Relaxed surfaces of MgInF5 (C2/c)

Miller indices refer to the conventional cell with roughly a = 8.8 Å, b = 6.5 Å, c = 7.4 Å, beta = 114.7°. A slab's termination, or an adsorbate's site, needn't be the most stable one. Unless it was free, the lattice is the bulk crystal's, which may come from another functional.

A (010) slab (40 F, 8 In and 8 Mg atoms), relaxed in r2SCAN:
56
Lattice="7.2737 0 0 -3.5761 7.8864 0 0 0 26.3289" pbc="T T F"
F 3.769 0.046 7.147
F 3.565 7.841 7.147
F 1.649 2.054 7.92
F 3.667 3.943 7.872
F -1.589 5.832 7.92
In 1.818 0 8.031
F 5.567 2.023 8.43
F 1.767 5.864 8.43
In 5.455 0 8.466
Mg 1.919 3.9 8.503
Mg 5.415 3.986 8.503
F 0.03 3.943 9.105
F 3.225 0.228 9.591
F -3.164 7.658 9.591
F 2.179 3.822 10.447
F 5.156 4.065 10.447
F 5.455 0 10.67
F 0.063 1.932 11.289
In 0.03 3.943 11.289
F -0.002 5.954 11.289
Mg 3.663 0.013 11.487
Mg 3.672 7.873 11.487
F 3.752 1.941 11.849
F 3.582 5.946 11.849
In 3.667 3.943 12.006
F 1.818 0 12.191
F -1.43 3.804 12.853
F 1.491 4.082 12.853
F 6.916 0.139 13.476
F 0.418 7.747 13.476
F 3.667 3.943 14.137
In 1.818 0 14.323
F 1.734 2.003 14.48
F -1.673 5.884 14.48
Mg 1.823 3.93 14.842
Mg -1.762 3.956 14.842
In 5.455 0 15.04
F 5.423 2.011 15.04
F 1.912 5.875 15.04
F 0.03 3.943 15.659
F 3.307 0.121 15.882
F -3.246 7.765 15.882
F 2.261 3.715 16.738
F 5.073 4.171 16.738
F 5.455 0 17.224
Mg 3.566 0.043 17.826
Mg -3.506 7.844 17.826
F -0.082 1.92 17.899
In 0.03 3.943 17.863
F 0.143 5.966 17.899
In 3.667 3.943 18.298
F 3.836 1.889 18.409
F 3.498 5.997 18.409
F 1.818 0 18.457
F 1.717 3.897 19.181
F -1.656 3.989 19.181

A (11-2) slab (40 F, 8 In and 8 Mg atoms), relaxed in r2SCAN:
56
Lattice="5.3775 0 0 -0.7702 10.7686 0 0 0 26.3679" pbc="T T F"
F 3.301 9.337 7.144
F 1.033 6.694 7.244
F 1.151 1.326 7.896
F 3.843 1.313 8.197
Mg 2.187 8.064 8.185
F 0.66 9.287 8.242
F 1.237 4.096 8.329
F 3.69 6.769 8.341
In 4.443 10.546 8.34
Mg 2.47 2.612 8.472
In -0.03 5.666 8.678
F 3.912 4.047 9.077
F 1.277 7.045 9.702
F 3.192 9.22 9.697
F 0.319 0.173 10.387
F 2.404 2.471 10.391
F 4.978 5.524 10.876
F -0.131 2.624 11.403
In 3.676 3.873 11.41
F 2.189 5.217 11.483
Mg 1.358 1.372 11.633
Mg 1.029 6.802 11.596
F 2.875 0.154 11.739
F -0.221 8.293 11.708
In 3.67 9.652 11.75
F 2.419 8.018 12.312
F 0.312 0.297 12.864
F 2.353 2.562 12.909
F 4.16 4.244 13.459
F 0.823 6.509 13.504
F 3.324 9.556 14.056
F 3.638 6.652 14.629
In 2.073 7.923 14.617
Mg -0.223 5.434 14.735
F 0.585 9.282 14.66
Mg 0.106 0.003 14.772
F 4.323 1.589 14.885
In 2.836 2.933 14.958
F 1.266 4.182 14.965
F 1.535 1.282 15.492
F 4.109 4.335 15.977
F 0.816 6.633 15.981
F 2.55 8.355 16.671
F 4.466 10.529 16.665
F 2.601 2.759 17.291
In 1.165 1.14 17.69
Mg 4.043 4.194 17.896
F 2.822 0.037 18.027
F -0.102 2.71 18.039
In 1.3 7.028 18.028
F -0.295 8.288 18.126
F 2.67 5.493 18.171
Mg 3.556 9.511 18.183
F -0.016 5.48 18.472
F 0.102 0.112 19.124
F 2.441 8.238 19.224

A (10-2) slab (60 F, 12 In and 12 Mg atoms), relaxed in r2SCAN:
84
Lattice="6.3787 0 0 0 15.7732 0 0 0 24.1104" pbc="T T F"
F 6.238 2.008 7.114
F 6.371 5.775 7.145
F 0.14 9.895 7.114
F 0.008 13.662 7.145
F 2.039 7.807 7.168
F 4.34 15.694 7.168
F 3.924 3.971 7.458
Mg 0.153 7.835 7.474
F 2.454 11.857 7.458
Mg 6.225 15.722 7.474
In 5.914 3.898 7.783
In 0.465 11.785 7.783
F 4.704 7.882 7.921
F 1.675 15.769 7.921
F 1.187 3.784 9
F 5.192 11.67 9
In 2.971 7.855 9.061
In 3.407 15.741 9.061
F 3.436 1.987 9.29
Mg 3.141 3.915 9.294
F 2.943 5.841 9.293
F 0.756 7.854 9.297
F 2.943 9.874 9.29
Mg 3.238 11.802 9.294
F 3.436 13.728 9.293
F 5.623 15.741 9.297
F 5.132 4.054 9.771
F 1.247 11.941 9.771
F 4.396 7.735 10.744
F 1.983 15.622 10.744
F 0.288 1.921 10.999
F 6.091 9.807 10.999
Mg 0.03 7.871 11.1
Mg 6.349 15.758 11.1
F 2.495 3.88 11.168
F 0.243 5.917 11.18
F 3.884 11.766 11.168
F 6.136 13.804 11.18
In 0.348 3.91 11.321
In 6.03 11.797 11.321
F 4.425 0.158 11.474
F 1.954 8.044 11.474
F 5.143 3.716 12.637
F 1.235 11.602 12.637
In 3.538 7.85 12.79
In 2.841 15.736 12.79
F 3.432 5.843 12.93
F 5.684 7.88 12.943
F 2.947 13.729 12.93
F 0.694 15.767 12.943
Mg 3.219 3.889 13.01
Mg 3.16 11.775 13.01
F 2.901 1.953 13.111
F 3.477 9.839 13.111
F 1.207 4.025 13.367
F 5.172 11.911 13.367
F 1.942 7.706 14.339
F 4.437 15.592 14.339
F 6.133 1.886 14.82
F 3.945 3.905 14.814
F 6.132 5.919 14.817
Mg 6.331 7.845 14.816
F 0.246 9.773 14.82
F 2.433 11.792 14.814
F 0.247 13.805 14.817
Mg 0.048 15.732 14.816
In 6.161 3.905 15.05
In 0.218 11.792 15.05
F 2.003 0.09 15.111
F 4.376 7.976 15.111
F 1.514 3.877 16.19
F 4.864 11.764 16.19
In 2.724 7.861 16.327
In 3.654 15.748 16.327
Mg 3.343 3.925 16.637
Mg 3.036 11.811 16.637
F 0.735 7.789 16.652
F 5.644 15.676 16.652
F 5.228 3.953 16.943
F 1.151 11.839 16.943
F 3.33 1.865 16.997
F 3.181 5.985 16.966
F 3.049 9.752 16.997
F 3.198 13.871 16.966
